Relaxed point defects in BaSr2Sc2O5Cu2Se2 (I4/mmm)

Each is one defect in a periodic cell, named by the atoms that it adds and removes. Nearby atoms may have rearranged, and its site needn't be the most stable one. Unless it was free, the lattice is the bulk crystal's, which may come from another functional.

Cu in place of one O atom (Ba9Cu19O44Sc18Se18Sr18, charge -1), loosely relaxed in r2SCAN:
126
Lattice="12.3779 0 0 0 12.3779 0 6.1889 6.1889 13.3715" pbc="T T T"
Sc 4.114 4.13 1.999
Sc 8.262 4.129 1.996
Sc 12.376 4.34 1.996
Sc 4.143 8.251 1.989
Sc 8.24 8.251 1.985
Sc 12.38 8.252 1.968
Sc 12.377 12.155 1.977
Sc 4.111 12.374 1.994
Sc 8.264 12.375 1.991
O 2.082 8.249 2.246
O 10.3 8.249 2.247
O 4.13 2.063 2.299
O 8.248 2.063 2.297
Cu 12.387 2.06 2.268
O 6.189 4.122 2.281
O 2.062 4.162 2.28
O 10.314 4.165 2.276
O 4.144 6.191 2.282
O 8.234 6.191 2.279
O 6.192 8.25 2.306
O 4.144 10.312 2.277
O 8.235 10.312 2.273
O 2.059 12.336 2.28
O 10.316 12.336 2.28
O 6.188 12.381 2.275
O 12.382 6.283 2.418
O 12.38 10.218 2.427
Sr 6.189 2.063 3.768
Sr 2.082 6.218 3.813
Sr 6.19 6.18 3.777
Sr 10.298 6.217 3.81
Sr 2.082 10.28 3.81
Sr 6.189 10.32 3.77
Sr 10.296 10.279 3.806
Sr 2.197 2.064 3.931
Sr 10.189 2.064 3.923
Se 12.378 4.067 5.14
Se 4.132 8.246 5.246
Se 8.24 8.25 5.247
Se 12.377 12.407 5.152
Se 4.127 4.142 5.287
Se 8.258 4.151 5.292
Se 4.127 12.334 5.279
Se 8.251 12.344 5.273
Se 12.374 8.256 5.351
Cu 6.192 4.15 6.688
Cu 10.451 4.25 6.683
Cu 14.313 4.242 6.679
Cu 12.379 6.073 6.684
Cu 4.144 6.208 6.707
Cu 8.245 6.213 6.713
Cu 6.184 8.224 6.692
Cu 10.287 8.233 6.723
Cu 14.457 8.23 6.723
Cu 4.15 10.288 6.716
Cu 8.236 10.302 6.711
Cu 12.377 10.439 6.685
Cu 10.432 12.314 6.688
Cu 14.315 12.321 6.689
Cu 6.193 12.375 6.696
Cu 4.177 14.407 6.684
Cu 8.207 14.413 6.682
Cu 12.378 14.416 6.652
Se 6.192 10.292 8.143
Se 6.19 14.445 8.121
Se 10.305 14.453 8.068
Se 14.453 14.455 8.07
Se 6.189 6.203 8.15
Se 10.275 6.231 8.202
Se 14.485 6.224 8.192
Se 10.279 10.29 8.172
Se 14.478 10.294 8.168
Sr 12.378 12.371 9.55
Sr 16.489 12.38 9.547
Sr 8.263 16.503 9.543
Sr 12.379 16.516 9.546
Sr 16.489 16.504 9.541
Sr 8.228 8.256 9.619
Sr 12.377 8.254 9.551
Sr 16.522 8.256 9.617
Sr 8.263 12.381 9.55
O 6.185 16.479 10.947
O 6.185 12.406 10.958
O 12.377 14.444 10.999
O 8.25 6.167 11.086
O 12.375 6.188 11.069
O 16.503 6.173 11.084
O 10.319 8.254 11.064
O 14.424 8.255 11.057
O 8.251 10.338 11.086
O 12.375 10.318 11.063
O 16.502 10.335 11.088
O 10.318 12.38 11.074
O 14.434 12.379 11.073
O 8.267 14.443 11.079
O 16.488 14.443 11.079
O 10.318 16.504 11.074
O 14.436 16.506 11.074
O 6.187 8.253 11.19
Sc 10.314 6.201 11.331
Sc 14.436 6.203 11.329
Sc 10.316 10.308 11.336
Sc 14.434 10.307 11.333
Sc 6.189 14.444 11.3
Sc 10.337 14.442 11.323
Sc 14.419 14.442 11.32
Sc 6.188 6.142 11.36
Sc 6.188 10.366 11.364
Ba 8.253 8.26 13.328
Ba 16.506 8.258 13.328
O 6.185 10.626 13.33
Ba 8.302 12.402 13.302
Ba 16.453 12.403 13.302
O 6.19 14.443 13.324
O 10.372 14.44 13.343
O 14.384 14.438 13.34
Ba 8.307 16.477 13.298
Ba 12.378 16.525 13.348
Ba 16.446 16.478 13.298
O 6.184 18.231 13.322
O 10.331 6.186 13.356
O 14.427 6.192 13.352
Ba 12.376 8.249 13.358
O 10.332 10.323 13.359
O 14.424 10.318 13.355
Ba 12.377 12.36 13.353

Cu in place of one O atom (Ba9Cu19O44Sc18Se18Sr18, charge +2, atomic moments summing to 0.5 μB), loosely relaxed in r2SCAN:
126
Lattice="12.3779 0 0 0 12.3779 0 6.1889 6.1889 13.3715" pbc="T T T"
O 12.377 0.133 0.052
O 12.377 3.996 0.052
Sc 4.154 4.161 1.922
Sc 8.224 4.162 1.923
Sc 4.155 12.344 1.922
Sc 8.225 12.344 1.923
Sc 4.119 8.251 1.955
Sc 8.259 8.252 1.955
Sc 12.379 8.251 1.99
Sc 12.377 4.19 2.053
Sc 12.378 12.314 2.054
O 4.244 2.065 2.161
O 8.136 2.065 2.157
O 6.189 4.18 2.246
O 8.28 6.191 2.249
O 12.381 6.165 2.247
O 6.189 8.25 2.222
O 4.1 10.314 2.249
O 8.281 10.314 2.249
O 12.38 10.339 2.247
O 6.19 12.326 2.247
O 2.058 4.02 2.275
O 10.319 4.019 2.274
O 4.1 6.19 2.251
O 2.055 8.25 2.27
O 10.324 8.25 2.267
O 2.059 12.487 2.278
O 10.319 12.486 2.274
Sr 6.19 2.069 3.726
Sr 6.19 6.204 3.747
Sr 6.19 10.294 3.744
Sr 2.477 2.069 3.776
Sr 9.896 2.068 3.772
Sr 2.105 6.195 3.764
Sr 10.275 6.193 3.759
Sr 2.105 10.306 3.761
Sr 10.276 10.307 3.759
Cu 12.369 14.437 4.507
Se 12.383 8.251 5.149
Se 12.379 4.242 5.234
Se 8.256 8.245 5.215
Se 4.124 8.257 5.219
Se 4.169 12.342 5.242
Se 12.39 12.256 5.236
Se 4.155 4.161 5.258
Se 8.225 4.151 5.262
Se 8.22 12.335 5.253
Cu 10.346 4.147 6.673
Cu 14.425 4.139 6.671
Cu 6.194 4.153 6.687
Cu 4.157 6.248 6.689
Cu 8.211 6.237 6.685
Cu 6.189 8.225 6.668
Cu 10.342 8.23 6.68
Cu 14.418 8.225 6.687
Cu 4.155 10.287 6.694
Cu 8.209 10.264 6.688
Cu 6.193 12.378 6.7
Cu 10.341 12.382 6.669
Cu 14.45 12.376 6.675
Cu 4.226 14.419 6.656
Cu 8.134 14.409 6.67
Cu 12.377 6.462 6.821
Cu 12.377 10.058 6.809
Cu 12.378 14.448 6.936
Se 6.187 6.193 8.136
Se 10.302 6.185 8.108
Se 14.448 6.174 8.108
Se 6.187 10.305 8.127
Se 10.303 10.317 8.09
Se 14.451 10.315 8.096
Se 10.266 14.441 8.085
Se 14.487 14.44 8.085
Se 6.18 14.447 8.156
Sr 8.237 8.254 9.566
Sr 12.376 8.254 9.594
Sr 16.512 8.253 9.565
Sr 8.227 12.368 9.575
Sr 12.379 12.375 9.55
Sr 16.526 12.369 9.574
Sr 8.228 16.515 9.572
Sr 12.379 16.504 9.552
Sr 16.525 16.515 9.571
O 12.376 6.182 11.034
O 12.376 10.322 11.032
O 10.306 12.381 11.024
O 14.448 12.382 11.027
O 10.307 16.499 11.024
O 14.448 16.5 11.026
O 8.243 6.192 11.078
O 16.508 6.192 11.077
O 6.186 8.254 11.054
O 10.309 8.252 11.065
O 14.443 8.252 11.066
O 8.242 10.314 11.075
O 16.508 10.315 11.074
O 6.186 12.363 11.139
O 8.241 14.444 11.056
O 12.376 14.442 11.052
O 16.512 14.444 11.058
O 6.186 16.521 11.137
Sc 10.314 6.179 11.296
Sc 14.437 6.179 11.297
Sc 10.314 10.325 11.295
Sc 14.437 10.325 11.296
Sc 6.189 14.442 11.348
Sc 10.306 14.44 11.297
Sc 14.446 14.441 11.297
Sc 6.186 6.216 11.385
Sc 6.186 10.293 11.384
Ba 12.377 8.249 13.316
Ba 8.327 8.252 13.278
Ba 16.43 8.252 13.277
O 10.324 10.357 13.306
O 14.43 10.357 13.307
Ba 8.258 12.393 13.303
Ba 12.377 12.403 13.282
Ba 16.498 12.393 13.306
O 10.294 14.44 13.318
O 14.46 14.44 13.318
Ba 8.258 16.491 13.307
Ba 12.378 16.48 13.286
Ba 16.498 16.491 13.308
O 10.324 18.527 13.307
O 14.432 18.527 13.308
O 6.189 14.441 13.363

Cu in place of one O atom (Ba9Cu19O44Sc18Se18Sr18, charge -2, atomic moments summing to 1.8 μB), loosely relaxed in r2SCAN:
126
Lattice="12.3779 0 0 0 12.3779 0 6.1889 6.1889 13.3715" pbc="T T T"
O 8.274 0.001 -0.001
Cu 12.373 0 0.001
Ba 6.183 2.037 0.003
Ba 2.093 2.098 0.003
Ba 10.277 2.093 0.01
O 12.371 4.096 0.001
O 4.202 4.209 0.002
O 8.163 4.209 0.002
Ba 2.031 6.19 0.002
Ba 6.182 6.189 0.001
Ba 10.334 6.188 0
O 8.162 8.169 -0.001
O 12.371 8.281 0.001
Ba 6.181 10.341 -0.001
O 4.091 12.377 0.002
Sc 4.135 4.136 2.01
Sc 8.239 4.136 2.01
Sc 12.376 4.098 2.028
Sc 4.136 8.237 2.006
Sc 8.238 8.238 2.006
Sc 12.377 8.273 2.027
Sc 4.099 12.373 2.029
Sc 8.274 12.374 2.026
O 4.144 2.072 2.276
O 8.233 2.072 2.276
O 2.074 4.146 2.28
O 6.188 4.131 2.337
O 10.302 4.142 2.279
O 4.138 6.186 2.339
O 8.244 6.187 2.336
O 12.376 6.186 2.287
O 2.076 8.222 2.276
O 6.188 8.237 2.337
O 10.301 8.23 2.274
O 4.15 10.297 2.278
O 8.229 10.299 2.276
O 6.187 12.374 2.286
Sc 12.383 12.368 2.332
O 12.383 2.118 2.515
O 12.386 10.249 2.535
O 2.124 12.367 2.537
O 10.256 12.369 2.511
Sr 2.094 2.086 3.831
Sr 6.192 2.055 3.771
Sr 10.292 2.083 3.825
Sr 2.057 6.184 3.776
Sr 6.188 6.187 3.817
Sr 10.318 6.185 3.774
Sr 2.098 10.276 3.835
Sr 6.192 10.316 3.774
Sr 10.29 10.279 3.827
Se 4.112 4.113 5.249
Se 8.267 4.114 5.245
Se 12.376 8.21 5.248
Se 4.176 12.379 5.246
Se 8.259 12.375 5.243
Se 12.377 4.127 5.254
Se 4.116 8.259 5.253
Se 8.265 8.263 5.251
Se 12.405 12.362 5.359
Cu 6.199 4.13 6.661
Cu 10.347 4.163 6.689
Cu 14.415 4.156 6.687
Cu 4.045 6.187 6.674
Cu 8.227 6.187 6.673
Cu 12.306 6.164 6.687
Cu 10.346 8.224 6.688
Cu 14.417 8.223 6.687
Cu 6.198 8.319 6.675
Cu 12.352 10.249 6.694
Cu 4.134 10.343 6.674
Cu 8.204 10.344 6.675
Cu 6.236 12.408 6.686
Cu 10.328 12.383 6.703
Cu 14.518 12.382 6.696
Cu 4.142 14.413 6.679
Cu 8.176 14.408 6.667
Cu 12.342 14.443 6.717
Se 6.15 6.209 8.017
Se 10.29 6.192 8.129
Se 14.378 6.189 8.12
Se 10.287 10.305 8.119
Se 14.436 10.306 8.114
Se 6.173 10.359 8.12
Se 6.17 14.443 8.122
Se 10.271 14.456 8.12
Se 14.439 14.455 8.117
Sr 8.262 8.289 9.545
Sr 16.455 8.292 9.537
Sr 8.259 16.484 9.548
Sr 16.457 16.481 9.541
Sr 12.362 8.251 9.597
Sr 8.234 12.383 9.597
Sr 12.364 12.381 9.552
Sr 16.494 12.383 9.596
Sr 12.36 16.512 9.599
O 16.429 6.2 10.835
O 6.167 8.318 10.838
O 8.297 6.199 10.863
O 6.168 16.449 10.858
Sc 6.17 6.199 11.042
O 12.365 10.331 11.035
O 10.309 12.38 11.035
O 14.414 12.381 11.032
O 12.365 14.437 11.033
O 12.366 6.193 11.086
O 10.324 8.268 11.096
O 14.403 8.27 11.096
O 8.251 10.338 11.099
O 16.477 10.345 11.096
O 6.176 12.38 11.085
O 8.25 14.425 11.095
O 16.478 14.421 11.094
O 10.32 16.495 11.095
O 14.409 16.495 11.097
Sc 10.279 6.193 11.346
Sc 14.454 6.194 11.343
Sc 6.175 10.294 11.346
Sc 6.175 14.468 11.345
Sc 10.316 10.329 11.366
Sc 14.417 10.33 11.367
Sc 10.314 14.431 11.362
Sc 14.417 14.43 11.363
O 10.391 14.358 13.37
Ba 8.277 16.473 13.364
Ba 16.462 16.47 13.37

Cu in place of one Se atom (Ba9Cu19O45Sc18Se17Sr18, charge +1), loosely relaxed in r2SCAN:
126
Lattice="12.3779 0 0 0 12.3779 0 6.1889 6.1889 13.3715" pbc="T T T"
O 0.001 0.001 0.004
Ba 6.19 2.057 0.005
O 12.379 4.109 0.005
Ba 2.06 6.192 0.005
Ba 6.188 6.192 -0.001
Ba 10.32 6.19 0.005
O 0.001 8.267 0.002
Ba 6.187 10.317 0.004
O 4.108 12.377 0.004
O 8.27 12.376 0.002
Sc 4.129 4.128 2.013
Sc 8.251 4.128 2.01
Sc 12.379 4.122 2.019
Sc 4.129 8.25 2.009
Sc 8.251 8.25 2.006
Sc 12.378 8.258 2.015
Sc 4.121 12.378 2.018
Sc 8.259 12.377 2.016
Sc 12.378 12.378 1.999
O 4.129 2.063 2.288
O 8.253 2.063 2.284
O 12.381 2.053 2.346
O 2.064 4.127 2.286
O 6.191 4.125 2.281
O 10.316 4.127 2.283
O 4.127 6.19 2.282
O 8.254 6.19 2.281
O 12.38 6.191 2.29
O 2.064 8.252 2.286
O 6.19 8.253 2.283
O 10.316 8.251 2.285
O 4.128 10.316 2.285
O 8.253 10.315 2.285
O 12.382 10.326 2.346
O 2.053 12.38 2.349
O 6.19 12.377 2.288
O 10.327 12.38 2.347
Sr 2.086 2.087 3.79
Sr 6.191 2.069 3.773
Sr 10.295 2.087 3.785
Sr 2.069 6.189 3.773
Sr 6.189 6.188 3.78
Sr 10.311 6.188 3.771
Sr 2.088 10.294 3.787
Sr 6.189 10.311 3.773
Sr 10.295 10.295 3.783
Se 4.126 4.126 5.241
Se 8.251 4.126 5.246
Se 12.388 4.095 5.241
Se 4.126 8.25 5.245
Se 8.251 8.25 5.245
Se 12.378 8.28 5.24
Se 4.094 12.385 5.241
Se 8.279 12.376 5.24
Cu 12.38 12.385 5.469
Cu 6.189 4.144 6.68
Cu 10.335 4.192 6.664
Cu 14.437 4.19 6.675
Cu 4.144 6.189 6.679
Cu 8.226 6.188 6.681
Cu 12.376 6.188 6.672
Cu 6.187 8.226 6.681
Cu 10.328 8.17 6.668
Cu 14.426 8.168 6.67
Cu 4.191 10.334 6.664
Cu 8.172 10.327 6.668
Cu 12.377 10.321 6.7
Cu 6.186 12.374 6.672
Cu 10.315 12.377 6.704
Cu 14.438 12.377 6.708
Cu 4.201 14.436 6.671
Cu 8.174 14.427 6.669
Cu 12.379 14.443 6.71
Se 6.186 6.187 8.141
Se 10.318 6.184 8.137
Se 14.435 6.182 8.14
Se 6.184 10.317 8.137
Se 10.317 10.317 8.059
Se 14.434 10.317 8.056
Se 6.188 14.434 8.14
Se 10.318 14.436 8.06
Se 14.441 14.436 8.067
Sr 8.249 8.249 9.588
Sr 12.376 8.246 9.597
Sr 16.505 8.248 9.587
Sr 8.245 12.376 9.596
Sr 12.378 12.378 9.582
Sr 16.507 12.377 9.596
Sr 8.248 16.504 9.585
Sr 12.378 16.506 9.597
Sr 16.506 16.504 9.585
O 8.25 6.188 11.083
O 12.377 6.188 11.101
O 16.505 6.188 11.083
O 6.187 8.25 11.085
O 10.312 8.253 11.069
O 14.441 8.252 11.068
O 8.253 10.313 11.07
O 12.376 10.314 11.065
O 16.502 10.313 11.069
O 6.187 12.376 11.099
O 10.313 12.375 11.064
O 14.44 12.376 11.065
O 8.253 14.441 11.069
O 12.377 14.44 11.063
O 16.501 14.442 11.069
O 6.188 16.504 11.084
O 10.312 16.502 11.069
O 14.443 16.501 11.069
Sc 6.189 6.189 11.36
Sc 10.311 6.189 11.361
Sc 14.443 6.189 11.359
Sc 6.189 10.312 11.361
Sc 10.316 10.316 11.362
Sc 14.437 10.316 11.358
Sc 6.189 14.442 11.359
Sc 10.317 14.437 11.359
Sc 14.437 14.437 11.356
Ba 8.26 8.257 13.366
Ba 16.496 8.257 13.365
O 10.316 10.316 13.37
O 14.44 10.316 13.367
O 10.315 14.44 13.367
O 14.44 14.441 13.365
Ba 8.258 16.496 13.366
Ba 16.501 16.496 13.368

Cu in place of one Se atom (Ba9Cu19O45Sc18Se17Sr18, charge -1), loosely relaxed in r2SCAN:
126
Lattice="12.3779 0 0 0 12.3779 0 6.1889 6.1889 13.3715" pbc="T T T"
O 4.115 0.03 0.009
Ba 2.066 2.065 0.032
Ba 6.206 2.06 0.007
Ba 10.296 2.08 0.003
O 0.031 4.114 0.009
O 4.123 4.123 0.002
Ba 2.059 6.205 0.005
O 8.252 8.251 0.001
O 12.345 8.26 0.008
Ba 10.312 10.311 0.018
O 8.262 12.345 0.007
O 12.378 12.379 0.006
Sc 4.118 4.118 2.025
Sc 8.243 4.134 2.003
Sc 12.387 4.122 2.027
Sc 4.134 8.243 2.005
Sc 8.258 8.257 2.023
Sc 12.368 8.254 2.025
Sc 4.122 12.386 2.027
Sc 8.255 12.368 2.024
Sc 12.38 12.378 2.009
O 8.237 2.065 2.246
O 2.065 8.237 2.244
O 4.141 10.312 2.249
O 4.121 2.063 2.314
O 12.381 2.055 2.316
O 2.063 4.119 2.315
O 6.185 4.129 2.292
O 10.312 4.142 2.252
O 4.128 6.184 2.29
O 8.252 6.192 2.288
O 12.376 6.189 2.264
O 6.192 8.251 2.286
O 10.314 8.256 2.306
O 8.26 10.313 2.307
O 12.374 10.322 2.309
O 2.056 12.379 2.313
O 6.189 12.373 2.263
O 10.323 12.371 2.311
Sr 6.191 2.064 3.78
Sr 10.298 2.077 3.766
Sr 2.065 6.193 3.78
Sr 6.19 6.194 3.782
Sr 10.311 6.192 3.786
Sr 2.078 10.296 3.77
Sr 6.191 10.309 3.783
Sr 2.028 2.026 3.875
Sr 10.349 10.346 3.873
Se 4.131 4.132 5.247
Se 12.377 4.2 5.23
Se 12.384 8.191 5.23
Se 4.202 12.376 5.227
Se 8.191 12.385 5.229
Se 8.25 4.125 5.253
Se 8.245 8.247 5.25
Se 4.123 8.252 5.253
Cu 12.389 12.382 5.507
Cu 14.512 11.979 6.443
Cu 11.981 14.506 6.444
Cu 12.764 10.265 6.471
Cu 10.271 12.767 6.465
Cu 6.192 4.145 6.682
Cu 14.431 4.144 6.714
Cu 10.33 4.162 6.703
Cu 4.144 6.195 6.677
Cu 8.229 6.189 6.684
Cu 12.382 6.195 6.696
Cu 6.184 8.228 6.682
Cu 10.337 8.232 6.701
Cu 14.431 8.205 6.716
Cu 4.181 10.332 6.703
Cu 8.232 10.337 6.702
Cu 6.196 12.374 6.695
Cu 4.145 14.428 6.709
Cu 8.219 14.431 6.714
Se 10.377 10.377 7.967
Se 14.38 14.378 7.971
Se 6.188 6.186 8.149
Se 10.304 6.2 8.146
Se 6.179 14.448 8.15
Se 14.453 6.177 8.155
Se 6.204 10.301 8.151
Se 14.556 10.205 8.273
Se 10.204 14.555 8.282
Sr 12.375 12.376 9.479
Sr 16.52 8.233 9.617
Sr 8.274 8.274 9.579
Sr 12.371 8.262 9.577
Sr 8.262 12.37 9.578
Sr 16.492 12.38 9.582
Sr 8.232 16.522 9.622
Sr 12.381 16.493 9.583
Sr 16.48 16.48 9.583
O 8.25 6.2 11.096
O 12.376 6.19 11.094
O 16.503 6.179 11.097
O 6.197 8.249 11.096
O 14.438 8.238 11.14
O 10.318 8.261 11.07
O 8.261 10.319 11.071
O 12.374 10.317 11.064
O 16.514 10.311 11.145
O 6.187 12.376 11.094
O 10.315 12.375 11.065
O 14.433 12.378 11.065
O 8.237 14.438 11.141
O 12.377 14.436 11.066
O 16.491 14.434 11.072
O 6.176 16.502 11.097
O 10.311 16.515 11.146
O 14.434 16.491 11.073
Sc 14.437 10.316 11.338
Sc 10.314 14.439 11.339
Sc 6.187 6.187 11.365
Sc 10.315 6.198 11.365
Sc 14.438 6.177 11.363
Sc 6.197 10.316 11.365
Sc 10.322 10.323 11.356
Sc 6.176 14.438 11.364
Sc 14.431 14.431 11.355
Ba 12.376 12.376 13.338
O 14.417 10.335 13.366
Ba 16.505 12.357 13.369
O 10.335 14.418 13.367
Ba 8.266 16.487 13.368
Ba 12.359 16.505 13.368

Cu in place of one Se atom (Ba9Cu19O45Sc18Se17Sr18, charge -3, atomic moments summing to 1.1 μB), relaxed in r2SCAN:
126
Lattice="12.3779 0 0 0 12.3779 0 6.1889 6.1889 13.3715" pbc="T T T"
Ba 10.348 2.028 0.044
O 4.135 4.133 0.004
O 8.242 4.133 0.004
O 4.136 8.238 0.006
O 8.241 8.239 0.004
Ba 2.029 10.347 0.044
Ba 10.347 10.348 0.041
Ba 2.028 2.029 0.051
Sc 4.12 4.118 2.023
Sc 8.259 4.118 2.021
Sc 12.379 4.138 2.002
Sc 12.377 8.236 2.003
Sc 4.118 8.258 2.023
Sc 8.258 8.256 2.022
Sc 4.14 12.378 2.003
Sc 8.238 12.376 2.002
O 12.379 2.102 2.121
O 12.377 10.275 2.116
O 2.103 12.375 2.117
O 10.276 12.374 2.12
Sc 12.381 12.377 2.107
O 4.142 2.063 2.285
O 8.239 2.062 2.281
O 2.064 4.141 2.285
O 6.19 4.128 2.296
O 10.316 4.139 2.284
O 4.131 6.188 2.296
O 8.252 6.187 2.294
O 12.377 6.187 2.303
O 2.062 8.236 2.279
O 6.189 8.249 2.293
O 10.314 8.235 2.281
O 4.141 10.315 2.282
O 8.238 10.313 2.281
O 6.189 12.375 2.303
Sr 2.014 2.013 3.808
Sr 6.191 2.044 3.793
Sr 10.366 2.01 3.799
Sr 2.046 6.193 3.792
Sr 6.192 6.191 3.774
Sr 10.332 6.189 3.796
Sr 6.188 10.33 3.795
Sr 2.008 10.368 3.809
Sr 10.364 10.363 3.809
Cu 12.375 12.387 4.905
Se 4.126 8.255 5.247
Se 4.126 4.125 5.251
Se 8.255 4.125 5.251
Se 12.383 4.133 5.267
Se 8.257 8.255 5.255
Se 12.381 8.251 5.261
Se 4.124 12.382 5.272
Se 8.242 12.38 5.26
Cu 12.347 10.665 6.588
Cu 10.612 12.395 6.558
Cu 14.089 12.4 6.584
Cu 12.351 14.131 6.566
Cu 6.191 4.144 6.683
Cu 10.345 4.054 6.695
Cu 14.426 4.141 6.705
Cu 4.145 6.191 6.681
Cu 8.23 6.19 6.683
Cu 12.37 6.194 6.666
Cu 6.191 8.228 6.681
Cu 10.345 8.233 6.697
Cu 14.417 8.318 6.686
Cu 4.054 10.342 6.693
Cu 8.234 10.342 6.696
Cu 6.19 12.372 6.67
Cu 4.142 14.424 6.706
Cu 8.324 14.416 6.691
Se 10.299 6.169 8.131
Se 14.452 6.213 8.128
Se 6.168 10.296 8.129
Se 6.213 14.452 8.132
Se 6.187 6.188 8.151
Se 10.246 10.249 8.189
Se 14.475 10.274 8.217
Se 10.265 14.489 8.233
Se 14.503 14.506 8.195
Sr 12.372 12.376 9.504
Sr 8.254 8.253 9.606
Sr 12.37 8.263 9.561
Sr 16.498 8.256 9.607
Sr 8.262 12.369 9.565
Sr 16.489 12.379 9.564
Sr 8.254 16.5 9.613
Sr 12.38 16.491 9.567
Sr 16.502 16.501 9.61
O 12.377 6.189 11.028
O 6.186 12.375 11.028
O 8.26 6.19 11.097
O 16.492 6.19 11.09
O 10.319 8.246 11.114
O 14.428 8.247 11.113
O 6.188 8.259 11.092
O 8.247 10.319 11.115
O 12.374 10.312 11.088
O 16.504 10.322 11.114
O 10.311 12.374 11.091
O 14.437 12.377 11.088
O 8.246 14.428 11.12
O 12.377 14.439 11.091
O 16.506 14.432 11.112
O 6.188 16.491 11.095
O 10.322 16.505 11.121
O 14.432 16.505 11.113
Sc 10.311 10.31 11.347
Sc 14.44 10.311 11.347
Sc 10.31 14.441 11.348
Sc 14.442 14.442 11.346
Sc 6.187 6.186 11.364
Sc 10.327 6.187 11.357
Sc 14.427 6.188 11.355
Sc 6.186 10.325 11.356
Sc 6.187 14.425 11.357
O 6.183 6.191 13.329
Ba 12.377 12.375 13.34
O 10.393 6.191 13.36
O 14.365 6.187 13.359
Ba 12.379 8.267 13.367
O 6.188 10.388 13.359
Ba 8.266 12.376 13.367
Ba 16.487 12.372 13.361
O 6.184 14.36 13.361
Ba 12.375 16.488 13.361

Cu in place of one Se atom (Ba9Cu19O45Sc18Se17Sr18, charge -2, atomic moments summing to 0.5 μB), loosely relaxed in r2SCAN:
126
Lattice="12.3779 0 0 0 12.3779 0 6.1889 6.1889 13.3715" pbc="T T T"
O 4.158 0.037 0.001
Ba 2.048 2.047 0.039
Ba 10.32 2.057 0.022
O 4.128 4.128 0.009
O 0.037 4.158 0.001
O 8.249 8.249 0.003
Ba 2.058 10.318 0.024
Ba 10.33 10.329 0.042
O 8.22 12.34 -0.001
O 12.376 12.379 0.007
Sc 4.121 4.12 2.032
Sc 8.248 4.132 2.008
Sc 12.388 4.135 2.014
Sc 4.132 8.247 2.007
Sc 12.367 8.244 2.01
Sc 8.26 8.259 2.024
Sc 4.136 12.388 2.013
Sc 8.245 12.367 2.011
Sc 12.379 12.377 2.081
O 12.386 2.084 2.218
O 12.375 10.295 2.216
O 2.085 12.384 2.217
O 10.295 12.374 2.217
O 4.123 2.065 2.317
O 8.236 2.064 2.252
O 2.066 4.121 2.316
O 6.189 4.126 2.298
O 10.315 4.141 2.253
O 4.128 6.188 2.299
O 8.252 6.192 2.3
O 12.381 6.19 2.295
O 2.064 8.233 2.253
O 6.193 8.25 2.301
O 10.313 8.253 2.316
O 4.143 10.314 2.254
O 8.255 10.313 2.315
O 6.191 12.378 2.295
Sr 10.333 2.047 3.766
Sr 6.192 2.064 3.787
Sr 2.065 6.189 3.787
Sr 6.188 6.186 3.777
Sr 10.318 6.182 3.786
Sr 2.047 10.332 3.767
Sr 6.186 10.317 3.787
Sr 10.378 10.378 3.848
Sr 1.999 1.999 3.859
Se 12.394 4.179 5.248
Se 8.25 8.246 5.249
Se 12.376 8.208 5.239
Se 4.18 12.387 5.243
Se 8.209 12.37 5.243
Cu 12.373 12.373 5.236
Se 4.13 4.128 5.253
Se 8.262 4.115 5.265
Se 4.118 8.262 5.259
Cu 12.687 10.358 6.486
Cu 14.402 12.043 6.464
Cu 10.358 12.687 6.488
Cu 12.042 14.401 6.464
Cu 6.191 4.145 6.687
Cu 10.361 4.143 6.709
Cu 14.44 4.139 6.725
Cu 4.145 6.192 6.682
Cu 8.228 6.189 6.686
Cu 12.382 6.199 6.693
Cu 6.189 8.228 6.683
Cu 10.333 8.239 6.707
Cu 14.409 8.24 6.707
Cu 8.237 10.325 6.712
Cu 4.142 10.355 6.707
Cu 6.193 12.377 6.694
Cu 4.138 14.432 6.72
Cu 8.239 14.402 6.709
Se 14.409 14.408 8.048
Se 10.303 6.203 8.146
Se 6.199 10.299 8.149
Se 10.34 10.34 8.053
Se 6.187 6.188 8.157
Se 14.457 6.182 8.154
Se 6.18 14.454 8.152
Se 14.561 10.198 8.299
Se 10.197 14.563 8.302
Sr 12.378 12.378 9.435
Sr 16.521 8.234 9.636
Sr 8.268 8.269 9.599
Sr 12.375 8.265 9.578
Sr 8.264 12.375 9.578
Sr 16.485 12.382 9.575
Sr 8.233 16.52 9.633
Sr 12.382 16.485 9.575
Sr 16.485 16.484 9.592
O 8.253 6.196 11.103
O 12.376 6.186 11.062
O 16.499 6.176 11.101
O 6.196 8.254 11.103
O 10.323 8.261 11.074
O 8.261 10.324 11.075
O 12.374 10.323 11.071
O 6.184 12.376 11.062
O 10.321 12.373 11.07
O 14.43 12.377 11.073
O 12.377 14.432 11.072
O 16.492 14.433 11.072
O 6.176 16.5 11.102
O 14.431 16.492 11.073
O 14.434 8.235 11.156
O 16.517 10.32 11.159
O 8.235 14.437 11.158
O 10.318 16.517 11.16
Sc 14.44 10.311 11.336
Sc 10.31 14.44 11.337
Sc 6.188 6.188 11.386
Sc 10.319 6.2 11.364
Sc 14.433 6.177 11.362
Sc 6.199 10.32 11.364
Sc 10.319 10.319 11.36
Sc 6.176 14.433 11.362
Sc 14.432 14.433 11.352
Ba 12.376 12.38 13.33
Ba 12.395 8.257 13.366
O 14.415 10.34 13.37
Ba 8.259 12.396 13.366
Ba 16.497 12.363 13.368
O 10.341 14.414 13.37
O 18.529 14.408 13.369
Ba 12.361 16.495 13.367
